Relaxed structures: GaSb/Hg0.125Cd0.8125Mg0.0625Se on GaSb(110)

Each layer is strained to the substrate's lattice, and an alloy is one quasirandom cell.

Bulk Hg0.125Cd0.8125Mg0.0625Se, strained in its (110) plane (13 Cd, 2 Hg, 1 Mg and 16 Se atoms), relaxed in r2SCAN+rVV10:
32
Lattice="8.6394 0 0 0 12.218 0 0 0 8.6406" pbc="T T T"
Se 6.461 10.628 1.028
Se 2.161 4.597 1.08
Se 6.477 4.599 1.095
Cd 4.319 6.132 1.066
Cd 8.638 6.126 1.069
Se 2.177 10.672 1.08
Cd 4.334 12.207 1.081
Hg 8.624 12.195 1.078
Se 4.32 1.514 3.242
Cd 6.474 3.048 3.237
Cd 2.163 3.058 3.24
Se 4.317 7.639 3.243
Se 8.634 7.639 3.241
Cd 2.155 9.161 3.247
Cd 6.476 9.173 3.243
Se 8.637 1.527 3.252
Se 2.16 4.595 5.404
Se 6.477 4.6 5.381
Cd 0 6.124 5.412
Cd 4.317 6.128 5.417
Se 6.479 10.645 5.449
Se 2.159 10.687 5.404
Cd 4.331 12.2 5.402
Cd 8.625 12.197 5.399
Se 0.008 1.525 7.547
Se 4.3 1.513 7.561
Cd 2.158 3.066 7.564
Hg 6.471 3.061 7.558
Se 4.384 7.684 7.56
Se 8.602 7.677 7.56
Cd 2.171 9.146 7.558
Mg 6.501 9.159 7.55

A superlattice of the two layers (26 Cd, 32 Ga, 4 Hg, 2 Mg, 32 Sb and 32 Se atoms), relaxed in r2SCAN:
128
Lattice="8.6394 0 0 0 12.218 0 0 0 34.5601" pbc="T T T"
Sb 6.479 10.788 1.001
Ga 4.345 0.104 1.084
Ga 8.612 0.104 1.084
Sb 2.16 4.737 1.067
Ga 0.028 6.273 1.101
Ga 4.293 6.273 1.102
Sb 2.159 10.852 1.1
Sb 6.48 4.806 1.195
Sb 0.004 1.731 3.186
Sb 4.316 1.731 3.187
Ga 2.16 3.272 3.249
Sb 4.322 7.867 3.218
Sb 8.637 7.867 3.218
Ga 6.479 9.409 3.23
Ga 6.48 3.242 3.308
Ga 2.159 9.39 3.274
Ga 0.001 0.214 5.358
Ga 4.319 0.215 5.36
Sb 2.16 4.784 5.414
Sb 6.48 4.79 5.441
Ga 0.002 6.314 5.364
Ga 4.318 6.314 5.363
Sb 2.16 10.905 5.43
Sb 6.48 10.905 5.406
Sb 0 1.738 7.526
Sb 4.32 1.737 7.531
Sb 0 7.845 7.53
Sb 4.32 7.845 7.528
Ga 2.16 3.263 7.578
Ga 6.479 3.261 7.596
Ga 2.16 9.372 7.582
Ga 6.48 9.374 7.565
Ga 0 0.205 9.676
Ga 4.32 0.205 9.685
Sb 2.16 4.79 9.738
Sb 6.48 4.792 9.748
Ga 0 6.32 9.69
Ga 4.32 6.319 9.687
Sb 2.16 10.897 9.741
Sb 6.48 10.895 9.733
Sb 0 1.73 11.836
Sb 4.32 1.731 11.846
Sb 4.32 7.847 11.844
Ga 2.161 3.26 11.907
Ga 6.479 3.258 11.911
Sb 0 7.842 11.851
Ga 2.159 9.371 11.911
Ga 6.481 9.372 11.909
Ga 0 0.189 13.976
Ga 4.32 0.217 14.004
Ga 0 6.329 14.013
Ga 4.32 6.335 14.003
Sb 2.164 4.801 14.066
Sb 6.476 4.802 14.064
Sb 2.166 10.895 14.078
Sb 6.474 10.894 14.081
Sb 0 1.754 16.087
Sb 4.321 1.661 16.197
Ga 2.197 3.207 16.188
Ga 6.443 3.207 16.181
Sb 0.001 7.788 16.192
Sb 4.32 7.782 16.192
Ga 2.163 9.289 16.195
Ga 6.478 9.288 16.203
Hg 8.637 0.03 18.148
Se 2.161 4.404 18.347
Se 6.479 4.409 18.335
Cd 0.001 6.002 18.304
Cd 4.319 6.005 18.314
Se 2.144 10.533 18.322
Se 6.495 10.528 18.34
Cd 4.321 12.092 18.319
Cd 2.154 2.811 20.521
Cd 6.487 2.808 20.498
Cd 2.153 8.941 20.471
Cd 6.485 8.946 20.504
Se -0.001 1.292 20.565
Se 4.322 1.295 20.568
Se -0.001 7.413 20.553
Se 4.319 7.425 20.553
Se 6.477 4.388 22.629
Se 2.16 10.46 22.643
Se 2.162 4.386 22.663
Cd 0 5.912 22.734
Cd 4.32 5.918 22.731
Se 6.479 10.413 22.722
Cd 4.335 11.973 22.722
Cd 8.624 11.969 22.709
Se 0.011 1.308 24.847
Cd 2.16 2.853 24.82
Hg 6.476 2.855 24.81
Cd 2.162 8.94 24.809
Mg 6.483 8.944 24.827
Se 4.304 1.3 24.866
Se 4.375 7.472 24.87
Se 8.589 7.472 24.869
Se 6.462 10.42 26.93
Se 2.16 4.384 26.981
Se 6.479 4.38 27.001
Cd 4.321 5.918 27.017
Cd 8.637 5.916 27.017
Se 2.178 10.46 26.979
Cd 4.334 11.998 27.031
Hg 8.627 11.992 27.03
Cd 2.164 2.836 29.124
Cd 6.476 2.837 29.145
Cd 2.159 8.946 29.136
Cd 6.479 8.953 29.122
Se 4.324 1.296 29.199
Se 8.636 1.306 29.214
Se -0.001 7.422 29.198
Se 4.319 7.419 29.201
Se 2.159 4.365 31.291
Se 6.479 4.364 31.3
Se 6.479 10.431 31.327
Se 2.16 10.481 31.289
Cd 4.323 5.876 31.358
Cd 8.634 5.877 31.354
Cd 4.332 11.992 31.374
Cd 8.627 11.989 31.377
Mg 6.478 8.967 33.415
Se 4.334 1.367 33.518
Se 8.624 1.367 33.52
Cd 2.159 2.926 33.527
Se 4.346 7.501 33.509
Se 8.612 7.501 33.508
Cd 2.159 9.083 33.542
Hg 6.479 3.076 33.699
